Relaxed structures from a DFT study of an O vacancy holding one H in amorphous In-Ga oxide (In:Ga = 1:2)

They can include metastable forms and reference structures, such as a clean host or a free molecule. Learned potentials proposed many of the starting structures, and made any amorphous part.

A periodic cell (Ga48HIn24O107, charge -1), relaxed in HSE06:
180
Lattice="12.9683 0 0 0 12.9683 0 0 0 12.9683" pbc="T T T"
O 8.249 2.092 0.142
O 6.543 12.531 0.113
O 10.968 10.135 0.229
O 6.882 4.869 0.299
In 8.636 6.06 0.303
O 3.474 11.255 0.294
O 10.365 7.18 0.521
In 10.558 3.253 0.637
In 3.483 5.483 0.604
Ga 4.461 2.379 0.729
O 5.357 8.909 0.659
Ga 4.782 12.441 0.664
Ga 1.17 11.627 0.805
O 12.088 4.918 0.95
O 9.326 12.12 0.877
Ga 8.041 0.43 0.975
Ga 0.702 3.951 1.109
O 1.078 9.834 1.21
O 12.348 12.213 1.218
Ga 12.594 1.074 1.333
Ga 7.285 9.22 1.278
Ga 7.33 3.587 1.493
O 1.612 0.213 1.592
Ga 11.707 6.622 1.627
O 2.895 7.292 1.582
O 6.044 2.251 1.749
O 7.725 7.403 1.726
O 9.101 4.248 1.777
Ga 10.947 11.101 1.844
O 10.857 1.626 1.861
Ga 4.233 8.46 2.048
O 3.282 2.34 2.141
O 1.826 4.939 2.221
O 0.47 2.527 2.255
O 4.541 4.921 2.308
O 8.946 9.558 2.494
O 6.591 10.551 2.491
O 4.552 12.81 2.482
O 0.013 7.321 2.72
O 7.993 0.538 2.843
Ga 2.861 0.668 2.78
O 3.732 10.047 2.816
Ga 1.765 6.675 3.025
Ga 0.545 9.29 3.01
O 10.346 6.5 3.128
O 11.783 9.854 3.135
Ga 8.899 7.862 3.171
O 7.081 4.5 3.265
Ga 5.814 5.82 3.27
O 5.304 7.609 3.292
Ga 5.128 11.154 3.432
O 10.324 11.915 3.449
In 8.262 11.392 3.459
In 3.219 3.876 3.572
In 10.181 1.03 3.726
In 6.114 1.285 3.689
In 9.065 4.735 3.827
O 1.927 8.303 3.937
O 1.365 10.79 3.987
Ga 0.2 2.495 4.078
O 12.418 0.868 4.321
O 9.839 2.957 4.443
O 7.807 7.159 4.537
Ga 2.862 9.797 4.535
O 6.077 12.359 4.545
O 2.502 0.411 4.56
O 12.322 4.037 4.631
O 2.374 5.621 4.662
O 4.392 2.458 4.771
Ga 11.195 6.724 4.815
O 1.777 3.019 4.973
O 5.165 5.53 5.008
In 10.943 10.206 5.045
In 5.931 8.273 5.132
O 4.729 10.135 5.081
In 0.702 12.361 5.134
O 7.078 2.32 5.218
O 10.157 8.19 5.232
O 8.863 10.61 5.288
O 12.865 6.527 5.443
Ga 0.813 4.811 5.509
O 9.987 5.55 5.684
O 9.54 0.6 5.757
Ga 3.079 1.568 5.927
In 5.694 3.732 5.863
Ga 3.6 6.093 6.104
In 10.834 3.577 6.182
H 2.618 9.244 6.162
O 12.72 9.348 6.167
Ga 8.733 7.272 6.3
O 11.884 11.779 6.367
Ga 8.245 1.711 6.496
In 5.462 11.773 6.575
O 4.608 7.617 6.658
Ga 0.512 7.765 6.72
O 7.291 8.639 6.692
Ga 7.708 10.493 6.695
O 1.681 11.607 6.841
Ga 10.936 0.317 6.915
O 4.387 0.595 7.027
O 11.88 1.927 7.015
O 3.869 4.491 7.005
O 2.081 6.736 7.12
O 0.341 4.219 7.213
O 9.095 3.139 7.278
O 7.583 6.136 7.285
O 1.789 1.364 7.378
Ga 0.189 10.57 7.603
Ga 3.247 8.971 7.693
O 7.412 0.728 7.819
O 6.202 3.355 7.823
O 9.719 7.814 8.033
O 4.273 10.532 7.972
Ga 0.409 2.451 8.079
O 12.566 6.91 8.2
In 6.167 7.44 8.248
O 8.857 10.716 8.162
O 1.375 9.044 8.298
Ga 2.119 12.678 8.326
In 7.939 4.449 8.437
O 10.06 0.12 8.534
In 1.337 5.409 8.649
Ga 4.677 4.35 8.662
In 5.515 1.263 8.787
Ga 10.025 9.477 8.837
O 11.843 9.696 8.84
Ga 10.833 6.616 8.865
Ga 8.267 12.38 8.855
O 9.981 5.026 9.073
O 0.561 11.813 9.069
O 4.237 8.316 9.178
O 5.858 5.669 9.329
O 6.289 11.965 9.262
Ga 5.385 10.28 9.429
O 1.232 3.443 9.525
O 4.354 2.787 9.574
Ga 0.101 8.325 9.591
O 6.776 8.97 9.592
O 12.459 1.555 9.664
O 3.22 5.227 9.667
O 3.229 12.935 9.761
Ga 10.869 0.726 10.048
O 1.23 6.888 10.324
O 7.63 3.899 10.47
O 11.551 7.182 10.509
O 9.782 2.155 10.65
Ga 10.257 4.009 10.576
In 3.342 7.142 10.58
O 6.538 1.216 10.714
O 9.599 9.292 10.661
Ga 12.928 11.39 10.741
O 8.402 12.259 10.748
O 12.093 4.171 10.812
In 2.948 3.463 10.916
O 11.273 12.173 11.03
Ga 0.153 2.577 11.054
Ga 7.817 8.665 11.093
O 0.114 9.523 11.191
O 5.265 10.764 11.218
Ga 6.549 12.339 11.168
Ga 7.949 2.263 11.255
In 6.275 5.374 11.376
Ga 2.638 0.271 11.469
O 7.79 6.897 11.482
O 1.798 1.893 11.616
In 12.918 5.797 11.729
O 2.858 8.773 11.897
O 1.257 12.027 11.932
O 4.552 6.39 12.029
In 9.574 11.16 12.046
In 11.12 8.473 12.086
O 9.76 4.552 12.213
O 4.262 3.749 12.548
O 1.594 4.633 12.51
Ga 4.271 9.836 12.452
O 4.068 0.858 12.646
Ga 1.193 8.825 12.647
O 7.858 9.752 12.566
O 12.41 2.322 12.819
O 12.964 7.459 12.95

A periodic cell (Ga48HIn24O107, charge +1), relaxed in r2SCAN:
180
Lattice="12.9683 0 0 0 12.9683 0 0 0 12.9683" pbc="T T T"
O 11.044 10.222 0.041
O 6.539 12.55 0.025
O 6.875 4.863 0.249
In 8.669 5.998 0.272
In 10.293 3.052 0.503
O 10.332 7.243 0.562
O 3.551 11.219 0.589
Ga 4.809 12.52 0.646
Ga 4.429 2.519 0.701
Ga 1.2 11.766 0.666
In 3.697 5.929 0.789
O 9.296 12.052 0.815
Ga 8.01 0.397 0.931
O 12.209 5.079 0.856
O 1.044 9.958 0.901
O 5.335 8.882 1.022
O 12.385 12.308 1.132
Ga 12.571 1.199 1.16
Ga 0.872 4.263 1.154
Ga 7.27 9.123 1.339
O 1.673 0.368 1.426
O 6.051 2.267 1.627
Ga 11.761 6.705 1.617
Ga 10.912 11.241 1.642
Ga 7.073 3.818 1.678
O 8.971 4.201 1.746
O 7.689 7.263 1.756
O 10.863 1.647 1.861
O 0.479 2.69 2.039
O 3.276 2.548 2.143
O 3.004 7.646 2.095
O 2.045 5.21 2.209
O 4.842 5.379 2.444
O 4.558 0.031 2.454
Ga 0.248 9.389 2.48
O 6.464 10.764 2.519
Ga 4.463 8.585 2.63
O 8.707 9.435 2.572
Ga 2.837 0.858 2.711
O 0.174 7.52 2.667
O 7.933 0.511 2.809
O 11.467 9.717 2.753
O 10.502 6.378 3.058
Ga 8.952 7.69 3.152
Ga 1.823 6.847 3.348
In 8.274 11.364 3.384
O 10.348 11.89 3.358
In 3.518 4.109 3.549
O 6.954 4.234 3.476
O 1.048 10.732 3.51
Ga 5.101 11.495 3.483
In 10.208 1.013 3.696
In 6.115 1.411 3.653
Ga 6.118 5.993 3.741
In 9.043 4.597 3.82
O 3.928 10.091 3.766
Ga 0.217 2.556 3.875
O 5.471 7.83 3.971
O 12.427 0.918 4.082
O 7.969 6.474 4.321
O 2.473 0.383 4.459
O 9.813 2.877 4.545
O 12.302 4.005 4.538
O 4.375 2.452 4.654
O 2.384 5.524 4.708
Ga 2.241 9.963 4.691
Ga 11.225 6.634 4.778
O 1.972 8.165 4.79
In 10.9 10.07 4.794
O 5.785 12.555 4.784
O 1.754 2.981 4.934
In 0.604 12.391 4.868
O 9.983 8.043 4.975
O 5.052 5.28 5.146
O 8.898 10.613 5.226
O 7.054 2.199 5.328
O 12.923 6.432 5.29
Ga 0.79 4.698 5.505
O 9.576 0.415 5.65
Ga 2.956 1.674 5.809
O 10.12 5.482 5.774
In 4.929 8.831 5.759
O 12.482 9.178 5.94
In 5.599 3.461 6.077
Ga 8.72 6.857 6.107
O 1.663 11.012 6.131
In 10.915 3.497 6.25
Ga 3.554 5.822 6.237
O 11.949 11.736 6.221
Ga 8.296 1.485 6.431
Ga 0.745 7.753 6.375
O 7.389 8.193 6.473
Ga 7.86 9.961 6.524
O 6.094 10.419 6.546
Ga 10.938 0.199 6.855
O 11.917 1.756 6.944
In 5.469 12.351 6.9
O 4.399 1.181 7.107
O 2.033 6.504 7.097
O 1.707 1.125 7.225
O 0.146 4.098 7.179
O 3.763 4.207 7.154
O 7.686 5.693 7.189
O 4.78 7.081 7.162
O 9.18 2.805 7.344
Ga 0.026 10.464 7.306
O 7.347 0.299 7.534
Ga 3.042 9.761 7.523
H 4.245 7.545 7.837
O 1.296 9.042 7.917
O 3.648 11.483 7.913
Ga 0.432 2.327 8.027
O 6.132 3.274 8.065
O 12.542 6.881 8.092
O 9.581 7.665 8.058
O 8.751 10.492 8.062
In 6.778 7.22 8.266
Ga 2.336 12.716 8.375
In 8.047 4.115 8.466
O 10.039 12.931 8.458
In 1.159 5.376 8.654
O 11.783 9.692 8.656
Ga 8.256 12.176 8.732
Ga 4.621 4.531 8.772
Ga 10.836 6.52 8.775
Ga 9.99 9.338 8.783
O 0.763 11.729 8.774
O 10.053 4.885 8.965
In 5.084 1.593 9.117
O 3.998 8.913 9.07
O 6.175 11.689 9.182
O 1.365 3.365 9.413
O 5.799 5.82 9.406
Ga 0.055 8.325 9.383
O 12.539 1.484 9.595
O 3.121 5.455 9.608
Ga 5.374 10.069 9.584
O 6.758 8.789 9.651
O 3.26 0.515 9.821
Ga 10.882 0.719 9.919
O 4.547 3.284 10.145
O 1.191 7.068 10.288
O 9.784 2.146 10.446
O 11.486 7.179 10.437
O 7.636 3.839 10.506
Ga 10.35 3.977 10.526
In 3.342 7.361 10.451
Ga 0.065 11.471 10.502
O 6.516 1.098 10.573
O 12.203 4.225 10.646
O 9.55 9.291 10.613
O 8.341 12.162 10.617
O 0.193 9.625 10.896
O 11.34 12.154 10.85
Ga 0.115 2.586 11
Ga 7.954 2.151 11.138
In 2.824 3.855 11.107
Ga 6.502 12.228 11.085
Ga 7.825 8.566 11.162
In 6.176 5.295 11.379
O 7.839 6.787 11.432
O 5.271 10.662 11.361
Ga 2.588 0.6 11.537
In 12.824 5.89 11.732
O 1.733 2.183 11.826
O 1.355 12.16 11.761
In 9.598 11.173 11.903
O 4.551 6.596 11.973
In 11.032 8.462 12.031
O 2.917 8.818 11.951
O 9.896 4.585 12.158
Ga 1.143 8.926 12.351
O 12.078 2.122 12.543
O 1.602 4.935 12.491
O 7.835 9.665 12.616
O 4.07 0.964 12.658
Ga 4.297 9.784 12.709
O 4.197 4.044 12.765
O 8.438 1.889 12.903
O 12.9 7.641 12.882

A periodic cell (Ga48HIn24O107, charge +1), relaxed in HSE06:
180
Lattice="12.9683 0 0 0 12.9683 0 0 0 12.9683" pbc="T T T"
O 11.04 10.223 0.029
O 6.521 12.55 0.005
O 6.86 4.878 0.253
In 8.68 5.984 0.291
In 10.226 3.006 0.496
O 10.344 7.233 0.55
O 3.573 11.208 0.573
Ga 4.799 12.523 0.638
Ga 4.404 2.516 0.726
Ga 1.156 11.788 0.65
O 12.232 5.114 0.849
In 3.737 5.915 0.81
O 9.298 12.053 0.777
Ga 7.991 0.368 0.923
O 1.035 9.981 0.885
O 5.358 8.884 1.037
O 12.359 12.334 1.119
Ga 12.546 1.223 1.154
Ga 0.873 4.278 1.153
Ga 7.294 9.095 1.328
O 1.656 0.356 1.446
Ga 11.764 6.71 1.619
Ga 10.898 11.253 1.627
O 6.025 2.294 1.66
Ga 7.027 3.854 1.699
O 8.941 4.192 1.748
O 7.715 7.251 1.758
O 10.846 1.656 1.868
O 0.462 2.704 2.033
O 3.042 7.627 2.102
O 3.262 2.532 2.171
O 2.056 5.211 2.207
O 4.55 0.021 2.447
O 4.849 5.352 2.474
Ga 0.247 9.398 2.461
O 0.189 7.533 2.647
Ga 4.483 8.588 2.642
O 8.703 9.421 2.579
O 6.468 10.753 2.561
Ga 2.832 0.838 2.716
O 7.899 0.48 2.795
O 11.476 9.749 2.756
O 10.506 6.377 3.056
Ga 8.951 7.681 3.169
Ga 1.836 6.848 3.336
O 10.323 11.9 3.334
In 8.277 11.345 3.387
O 6.961 4.253 3.497
O 1.05 10.724 3.502
Ga 5.099 11.499 3.49
In 3.502 4.096 3.559
In 10.21 1.008 3.696
In 6.108 1.403 3.66
In 9.035 4.597 3.811
Ga 6.111 5.985 3.789
O 3.928 10.09 3.764
Ga 0.216 2.554 3.869
O 5.457 7.82 3.999
O 12.425 0.92 4.087
O 7.974 6.476 4.338
O 2.449 0.385 4.463
O 9.806 2.877 4.517
O 12.3 3.993 4.552
O 4.361 2.454 4.673
O 2.387 5.52 4.709
Ga 2.24 9.96 4.684
Ga 11.223 6.611 4.777
O 1.964 8.166 4.777
In 10.905 10.048 4.789
In 0.594 12.373 4.836
O 5.723 12.582 4.794
O 1.749 2.981 4.92
O 9.995 8.029 4.972
O 5.058 5.265 5.181
O 8.923 10.602 5.221
O 7.035 2.191 5.333
O 12.92 6.429 5.288
Ga 0.79 4.694 5.503
O 9.588 0.435 5.649
Ga 2.944 1.668 5.809
O 10.117 5.463 5.763
In 4.914 8.85 5.76
O 12.482 9.183 5.936
In 5.577 3.435 6.099
Ga 8.739 6.855 6.126
O 1.653 11.013 6.109
In 10.897 3.475 6.219
Ga 3.557 5.818 6.244
O 11.958 11.747 6.212
Ga 8.286 1.478 6.428
Ga 0.751 7.756 6.36
O 7.419 8.191 6.497
Ga 7.876 9.956 6.517
O 6.117 10.427 6.481
Ga 10.951 0.209 6.848
In 5.469 12.339 6.905
O 11.912 1.777 6.953
O 4.403 1.169 7.125
O 2.044 6.52 7.09
O 0.183 4.108 7.179
O 3.764 4.218 7.177
O 7.714 5.704 7.221
O 4.782 7.097 7.16
O 1.722 1.162 7.25
O 9.164 2.813 7.325
Ga 0.036 10.471 7.293
O 7.358 0.267 7.516
Ga 3.046 9.762 7.533
H 4.248 7.563 7.831
O 1.303 9.049 7.902
O 3.637 11.49 7.888
Ga 0.434 2.358 8.035
O 9.635 7.661 8.041
O 6.129 3.278 8.073
O 12.561 6.874 8.108
O 8.77 10.483 8.053
In 6.755 7.211 8.249
Ga 2.342 12.728 8.371
O 10.045 12.942 8.448
In 8.05 4.11 8.467
In 1.185 5.394 8.645
O 11.8 9.695 8.649
Ga 8.273 12.164 8.719
Ga 4.621 4.532 8.793
Ga 10.857 6.512 8.791
Ga 10.011 9.329 8.774
O 0.769 11.744 8.761
O 10.043 4.896 8.997
In 5.065 1.598 9.122
O 4.005 8.907 9.081
O 6.176 11.653 9.168
O 1.338 3.408 9.435
O 5.804 5.819 9.412
Ga 0.07 8.332 9.377
O 12.526 1.52 9.597
O 3.128 5.466 9.624
Ga 5.395 10.036 9.598
O 6.772 8.755 9.652
O 3.262 0.503 9.827
Ga 10.883 0.736 9.908
O 4.513 3.27 10.14
O 1.207 7.082 10.286
O 9.77 2.148 10.445
O 11.503 7.195 10.441
O 6.517 1.077 10.539
O 7.616 3.832 10.496
Ga 10.342 3.979 10.547
In 3.347 7.358 10.472
Ga 0.072 11.48 10.482
O 9.568 9.287 10.605
O 8.339 12.135 10.6
O 12.181 4.245 10.688
O 11.347 12.164 10.826
O 0.228 9.644 10.874
Ga 0.097 2.61 11.011
Ga 7.936 2.148 11.125
In 2.815 3.863 11.117
Ga 6.505 12.212 11.065
Ga 7.852 8.562 11.155
In 6.219 5.344 11.377
O 5.299 10.635 11.362
Ga 2.58 0.611 11.534
O 7.866 6.789 11.456
In 12.847 5.912 11.732
O 1.719 2.187 11.81
O 1.343 12.178 11.757
In 9.62 11.18 11.878
O 4.556 6.581 11.984
In 11.036 8.459 12.037
O 2.935 8.811 11.964
O 9.852 4.546 12.178
Ga 1.157 8.947 12.337
O 12.046 2.127 12.542
O 1.588 4.926 12.482
O 7.852 9.644 12.614
O 4.049 0.971 12.672
Ga 4.32 9.776 12.715
O 4.156 4.033 12.793
O 8.409 1.858 12.887
O 12.909 7.668 12.86

A periodic cell (Ga48HIn24O107, charge +1), relaxed in r2SCAN:
180
Lattice="12.9683 0 0 0 12.9683 0 0 0 12.9683" pbc="T T T"
O 11.014 10.22 0.029
O 6.898 4.854 0.252
In 8.673 6.017 0.268
In 10.345 3.091 0.496
O 10.336 7.255 0.546
O 3.557 11.222 0.601
Ga 4.439 2.519 0.711
Ga 1.209 11.758 0.692
Ga 4.831 12.514 0.65
In 3.677 5.912 0.819
O 9.291 12.074 0.792
Ga 8.003 0.421 0.91
O 12.2 5.064 0.853
O 1.022 9.955 0.911
O 5.345 8.873 1.037
Ga 12.57 1.192 1.151
Ga 0.869 4.277 1.192
O 12.39 12.304 1.151
Ga 7.278 9.109 1.318
O 1.671 0.368 1.444
O 6.071 2.231 1.602
Ga 7.141 3.754 1.628
Ga 11.751 6.702 1.6
Ga 10.908 11.241 1.628
O 9.012 4.207 1.731
O 7.704 7.26 1.752
O 10.87 1.662 1.855
O 0.468 2.687 2.038
O 3.278 2.568 2.142
O 2.987 7.632 2.127
O 1.997 5.198 2.314
O 4.556 0.035 2.458
O 4.811 5.366 2.464
Ga 0.259 9.374 2.505
O 6.453 10.803 2.478
Ga 4.472 8.544 2.633
O 8.687 9.439 2.575
Ga 2.848 0.881 2.714
O 0.15 7.507 2.661
O 7.948 0.535 2.796
O 11.484 9.75 2.769
O 10.493 6.366 3.047
Ga 8.93 7.692 3.171
O 10.329 11.902 3.342
O 6.973 4.192 3.418
Ga 1.797 6.847 3.391
In 8.257 11.377 3.357
O 1.124 10.705 3.485
Ga 5.097 11.496 3.481
In 6.126 1.423 3.645
In 3.514 4.112 3.598
In 10.179 1.025 3.676
Ga 6.126 5.921 3.743
In 9.035 4.618 3.8
O 3.982 10.049 3.82
Ga 0.194 2.549 3.867
O 5.522 7.776 3.922
O 12.393 0.925 4.107
O 7.969 6.454 4.343
O 2.451 0.379 4.452
O 9.782 2.891 4.53
O 4.351 2.404 4.629
O 12.292 3.994 4.567
Ga 2.28 9.935 4.736
O 2.411 5.561 4.816
Ga 11.218 6.633 4.755
O 1.856 8.177 4.784
In 10.865 10.099 4.795
In 0.581 12.347 4.761
O 5.813 12.55 4.775
O 1.758 2.983 4.881
O 9.978 8.056 4.941
O 5.071 5.163 5.133
O 8.872 10.662 5.219
O 12.917 6.419 5.291
O 7.033 2.173 5.353
Ga 0.818 4.675 5.473
O 9.634 0.467 5.675
In 5.109 8.814 5.707
Ga 2.931 1.661 5.795
O 10.129 5.509 5.793
O 12.422 9.23 5.961
O 1.635 11.049 6.081
In 5.512 3.338 6.152
In 10.857 3.526 6.232
Ga 8.739 6.91 6.152
O 11.99 11.792 6.227
Ga 3.673 5.889 6.266
Ga 8.313 1.504 6.432
Ga 0.606 7.775 6.398
O 7.397 8.258 6.441
Ga 7.859 10.026 6.546
O 6.08 10.453 6.614
Ga 11.038 0.288 6.838
H 2.923 11.339 6.881
In 5.497 12.418 6.893
O 11.95 1.888 6.976
O 4.483 1.32 7.08
O 4.78 7.189 7.072
O 0.342 4.184 7.197
O 3.725 4.279 7.211
O 7.694 5.791 7.242
O 2.207 6.817 7.194
O 1.738 1.224 7.267
O 9.15 2.846 7.35
Ga 0.08 10.511 7.315
Ga 3.108 8.634 7.513
O 7.409 0.276 7.553
O 3.526 11.707 7.591
O 1.238 9.035 7.934
O 9.683 7.702 7.951
O 8.804 10.534 8.05
Ga 0.481 2.43 8.055
O 6.139 3.304 8.113
O 12.587 6.884 8.051
In 6.572 7.267 8.195
Ga 2.269 12.8 8.437
O 10.156 0.034 8.458
In 8.035 4.189 8.465
In 1.276 5.451 8.648
Ga 10.873 6.528 8.723
O 11.806 9.745 8.679
Ga 8.45 12.246 8.694
Ga 4.635 4.522 8.814
Ga 10.026 9.346 8.758
O 0.743 11.775 8.796
O 10.087 4.9 8.938
In 5.095 1.565 9.151
O 3.923 8.895 9.205
O 5.848 11.809 9.192
O 5.799 5.821 9.434
Ga 0.06 8.35 9.388
O 1.367 3.426 9.484
O 12.601 1.504 9.607
O 6.724 8.85 9.591
Ga 5.29 10.093 9.588
O 3.152 5.455 9.681
O 3.25 0.497 9.856
Ga 10.951 0.765 9.965
O 4.531 3.249 10.161
O 1.21 7.074 10.286
O 11.514 7.209 10.384
O 9.807 2.164 10.457
O 7.68 3.881 10.509
Ga 10.341 4.01 10.519
In 3.379 7.337 10.546
Ga 0.046 11.471 10.522
O 8.28 12.063 10.536
O 6.568 1.122 10.572
O 9.542 9.278 10.578
O 12.194 4.237 10.683
O 0.195 9.631 10.915
O 11.324 12.168 10.873
Ga 0.139 2.617 11.014
Ga 6.459 12.24 11.031
Ga 7.975 2.197 11.146
Ga 7.793 8.592 11.105
In 2.838 3.854 11.151
In 6.206 5.328 11.396
O 7.828 6.823 11.437
O 5.295 10.617 11.391
Ga 2.577 0.601 11.58
In 12.857 5.899 11.719
O 1.342 12.164 11.784
O 1.739 2.195 11.871
In 9.548 11.157 11.897
O 4.596 6.606 12.048
In 11.023 8.463 12.003
O 2.914 8.785 12.029
O 9.896 4.613 12.15
Ga 1.136 8.928 12.369
O 12.079 2.103 12.53
O 1.643 4.979 12.556
O 7.848 9.656 12.596
O 4.075 0.96 12.669
Ga 4.302 9.777 12.735
O 4.217 4.047 12.78
O 8.442 1.934 12.916
O 12.888 7.635 12.871
O 6.545 12.562 12.955

A periodic cell (Ga48HIn24O107, charge +1), relaxed in HSE06:
180
Lattice="12.9683 0 0 0 12.9683 0 0 0 12.9683" pbc="T T T"
O 11.007 10.22 0.011
O 6.891 4.855 0.241
In 8.69 5.99 0.275
In 10.266 3.021 0.479
O 10.346 7.24 0.529
O 3.573 11.214 0.587
Ga 4.818 12.517 0.65
Ga 4.413 2.516 0.74
Ga 1.169 11.784 0.676
O 12.232 5.109 0.842
In 3.708 5.903 0.838
O 9.283 12.063 0.76
Ga 7.979 0.386 0.903
O 1.016 9.982 0.901
Ga 12.554 1.217 1.149
O 5.368 8.88 1.053
O 12.363 12.328 1.126
Ga 0.872 4.298 1.196
Ga 7.302 9.063 1.295
O 1.645 0.362 1.474
O 6.045 2.257 1.637
Ga 11.756 6.713 1.599
Ga 10.897 11.254 1.607
Ga 7.087 3.794 1.651
O 8.979 4.184 1.725
O 7.732 7.235 1.745
O 10.855 1.658 1.858
O 0.448 2.709 2.037
O 3.025 7.621 2.139
O 3.265 2.559 2.176
O 2.01 5.207 2.314
O 4.541 0.028 2.457
O 4.821 5.346 2.483
Ga 0.253 9.389 2.488
O 6.446 10.804 2.533
O 0.163 7.525 2.644
Ga 4.491 8.559 2.649
O 8.669 9.416 2.575
Ga 2.839 0.868 2.725
O 7.916 0.505 2.784
O 11.483 9.772 2.759
O 10.497 6.36 3.04
Ga 8.93 7.677 3.18
O 10.308 11.907 3.317
O 6.977 4.219 3.438
Ga 1.81 6.856 3.384
In 8.261 11.352 3.351
O 1.105 10.703 3.492
Ga 5.088 11.507 3.504
In 3.508 4.111 3.612
In 10.182 1.014 3.674
In 6.118 1.413 3.656
In 9.028 4.617 3.781
Ga 6.116 5.924 3.781
O 3.967 10.057 3.816
Ga 0.194 2.554 3.867
O 5.513 7.777 3.95
O 12.395 0.93 4.109
O 7.975 6.455 4.351
O 2.431 0.389 4.464
O 9.779 2.892 4.489
O 12.293 3.988 4.591
O 4.342 2.413 4.656
Ga 2.269 9.933 4.73
O 2.413 5.564 4.819
Ga 11.215 6.604 4.752
O 1.846 8.179 4.782
In 10.872 10.069 4.779
In 0.578 12.345 4.755
O 5.735 12.592 4.799
O 1.754 2.99 4.873
O 9.993 8.037 4.932
O 5.067 5.148 5.148
O 8.902 10.648 5.205
O 12.911 6.421 5.296
O 7.024 2.171 5.353
Ga 0.823 4.679 5.477
O 9.65 0.493 5.676
In 5.081 8.822 5.724
Ga 2.925 1.668 5.799
O 10.122 5.486 5.778
O 12.42 9.245 5.959
O 1.637 11.05 6.07
In 5.506 3.328 6.167
In 10.827 3.498 6.194
Ga 8.752 6.901 6.16
O 12.012 11.817 6.231
Ga 3.677 5.887 6.273
Ga 8.3 1.49 6.432
Ga 0.602 7.78 6.394
O 7.427 8.251 6.463
Ga 7.878 10.015 6.529
O 6.109 10.463 6.527
Ga 11.054 0.305 6.836
H 2.912 11.35 6.872
In 5.494 12.4 6.914
O 11.947 1.917 6.987
O 4.491 1.309 7.107
O 4.804 7.176 7.06
O 0.405 4.199 7.205
O 3.738 4.29 7.23
O 2.219 6.829 7.194
O 1.751 1.256 7.286
O 9.134 2.847 7.33
O 7.722 5.791 7.266
Ga 0.087 10.521 7.309
O 7.421 0.242 7.539
Ga 3.102 8.633 7.52
O 3.515 11.718 7.576
O 9.725 7.694 7.944
O 1.238 9.038 7.922
O 8.822 10.522 8.034
Ga 0.487 2.461 8.064
O 6.14 3.314 8.115
O 12.603 6.882 8.06
In 6.573 7.25 8.181
Ga 2.278 12.816 8.434
O 10.163 0.044 8.45
In 8.044 4.181 8.466
In 1.3 5.469 8.651
Ga 10.893 6.521 8.737
Ga 10.044 9.336 8.747
O 11.818 9.749 8.675
Ga 8.471 12.23 8.68
Ga 4.64 4.533 8.829
O 0.754 11.791 8.789
O 10.082 4.909 8.967
In 5.08 1.592 9.152
O 3.924 8.868 9.214
O 5.846 11.754 9.177
O 5.807 5.825 9.44
Ga 0.071 8.357 9.386
O 1.348 3.46 9.509
O 12.591 1.539 9.609
O 6.731 8.812 9.592
Ga 5.299 10.049 9.603
O 3.158 5.463 9.695
O 3.256 0.499 9.86
Ga 10.955 0.777 9.957
O 4.515 3.255 10.164
O 1.22 7.081 10.284
O 11.531 7.227 10.386
O 6.564 1.098 10.533
O 9.8 2.164 10.454
O 7.661 3.867 10.496
Ga 10.346 4.008 10.534
Ga 0.055 11.481 10.507
O 8.279 12.04 10.518
In 3.377 7.331 10.569
O 9.555 9.272 10.567
O 12.183 4.261 10.72
O 0.234 9.652 10.895
O 11.33 12.175 10.851
Ga 0.127 2.641 11.025
Ga 6.457 12.219 11.005
Ga 7.959 2.184 11.124
Ga 7.817 8.58 11.092
In 2.834 3.863 11.162
In 6.238 5.364 11.39
O 5.313 10.591 11.39
O 7.855 6.819 11.455
Ga 2.574 0.615 11.575
In 12.882 5.92 11.727
O 1.335 12.185 11.781
O 1.73 2.201 11.859
In 9.56 11.157 11.872
In 11.023 8.458 12.006
O 2.927 8.778 12.047
O 4.598 6.589 12.056
O 9.863 4.564 12.167
Ga 1.147 8.954 12.36
O 12.055 2.11 12.529
O 1.638 4.977 12.552
O 7.862 9.632 12.587
O 4.052 0.967 12.69
Ga 4.32 9.771 12.742
O 4.178 4.036 12.811
O 12.895 7.667 12.85
O 8.418 1.884 12.887
O 6.522 12.559 12.935
